Relaxed point defects in W2Pt3Ni (Pmm2)

Each is one defect in a periodic cell, named by the atoms that it adds and removes. Nearby atoms may have rearranged, and its site needn't be the most stable one. Unless it was free, the lattice is the bulk crystal's, which may come from another functional.

One Ni vacancy (Ni7Pt24W16), relaxed in r2SCAN:
47
Lattice="5.4957 7.7612 0 5.4957 -7.7612 0 -5.4957 0 -8.1577" pbc="T T T"
W 0 -3.887 -8.156
W 0 3.887 -8.156
W 2.748 -3.881 -8.147
W -2.756 0 -8.148
W 0 0 -8.144
W 2.756 0 -8.148
W 2.748 3.881 -8.147
Pt -1.376 -1.948 -6.764
Pt 1.376 -1.948 -6.764
Pt -1.376 1.948 -6.764
Pt 1.376 1.948 -6.764
Pt 1.363 -5.858 -6.749
Pt 4.133 -1.904 -6.749
Pt 4.133 1.904 -6.749
Pt 1.363 5.858 -6.749
Ni 0 -3.89 -5.499
Ni 2.748 -3.881 -5.492
Ni -2.731 0 -5.501
Ni 0 0 -5.488
Ni 2.731 0 -5.501
Ni 0 3.89 -5.499
Ni 2.748 3.881 -5.492
W 1.387 -5.81 -4.191
W 4.109 -1.951 -4.191
W -1.37 -1.94 -4.186
W 1.37 -1.94 -4.186
W -1.37 1.94 -4.186
W 1.37 1.94 -4.186
W 4.109 1.951 -4.191
W 1.387 5.81 -4.191
Pt 5.496 0 -2.977
Pt 2.748 -3.881 -2.888
Pt 5.496 -3.874 -2.885
Pt 0 0 -2.856
Pt 2.759 0 -2.898
Pt 8.232 0 -2.898
Pt 2.748 3.881 -2.888
Pt 5.496 3.874 -2.885
Pt 4.116 -5.814 -1.353
Pt 1.38 -1.947 -1.353
Pt 4.127 -1.932 -1.356
Pt 6.864 -1.932 -1.356
Pt 1.38 1.947 -1.353
Pt 4.127 1.932 -1.356
Pt 6.864 1.932 -1.356
Pt 4.116 5.814 -1.353
W 0 0 -0.032
